Relaxed structures: In0.9375Ga0.0625As/InAs0.0625P0.9375 on GaSb(001)

Each layer is strained to the substrate's lattice, and an alloy is one quasirandom cell.

A superlattice of the two layers (As26GaIn47P22), relaxed in r2SCAN:
96
Lattice="8.6394 0 0 0 8.6394 0 0 0 34.9767" pbc="T T T"
In 0.002 0.003 0.739
In 4.318 0.003 0.739
In 4.329 4.317 0.757
In 8.631 4.317 0.757
As 6.48 0.006 2.244
As 2.16 0.014 2.257
As 2.16 4.307 2.26
As 6.48 4.315 2.267
In 2.16 6.48 3.747
In 6.48 6.485 3.749
In 2.16 2.16 3.796
In 6.48 2.155 3.77
As 4.338 2.158 5.303
As 8.621 2.158 5.303
As 4.321 6.481 5.253
As 8.639 6.481 5.253
In 4.344 4.343 6.788
In 8.615 4.343 6.788
In 4.344 8.617 6.79
In 8.616 8.617 6.79
As 2.16 -0.001 8.257
As 2.16 4.32 8.256
As 6.48 4.421 8.349
As 6.48 8.538 8.349
In 2.16 2.159 9.755
In 6.48 2.159 9.758
In 2.16 6.48 9.753
Ga 6.48 6.48 9.757
As 4.419 6.481 11.163
As 8.54 6.481 11.163
As 0.001 2.158 11.255
As 4.319 2.158 11.255
In 4.337 4.344 12.718
In 8.622 4.344 12.718
In 4.342 8.614 12.726
In 8.617 8.614 12.726
As 2.16 4.341 14.214
As 6.48 4.323 14.241
As 2.16 8.618 14.217
As 6.48 8.635 14.263
In 2.16 2.16 15.718
In 6.48 2.17 15.749
In 2.16 6.479 15.757
In 6.48 6.468 15.759
As 0.004 2.17 17.246
As 4.316 2.17 17.246
As 4.323 6.469 17.264
As 8.636 6.469 17.264
In 4.362 0.003 18.746
In 8.597 0.003 18.746
In 0.001 4.316 18.784
In 4.319 4.316 18.784
As 2.16 0.001 20.197
P 6.48 0.003 20.2
P 2.16 4.318 20.198
P 6.48 4.317 20.196
In 2.16 2.201 21.648
In 6.48 2.163 21.614
In 2.16 6.438 21.645
In 6.48 6.476 21.609
P 4.327 2.166 23.034
P 8.632 2.166 23.034
P 4.328 6.473 23.032
P 8.631 6.473 23.032
In 0 0 24.432
In 4.32 0 24.432
In 4.325 4.32 24.442
In 8.634 4.32 24.442
P 2.16 0 25.84
P 6.48 0 25.839
P 2.16 4.32 25.842
P 6.48 4.32 25.841
In 2.16 2.159 27.249
In 6.48 2.165 27.238
In 2.16 6.48 27.249
In 6.48 6.474 27.238
P 4.326 2.167 28.648
P 8.633 2.167 28.648
P 4.326 6.473 28.648
P 8.633 6.473 28.648
In 4.363 0 30.037
In 8.597 0 30.037
In 4.324 4.32 30.067
In 8.636 4.32 30.067
As 2.16 0 31.483
P 6.48 -0.001 31.487
P 2.16 4.32 31.474
P 6.48 4.321 31.48
In 2.16 2.205 32.926
In 6.48 2.165 32.891
In 2.16 6.436 32.924
In 6.48 6.475 32.893
P 4.328 2.169 34.313
P 8.631 2.169 34.313
P 4.326 6.471 34.319
P 8.633 6.471 34.319
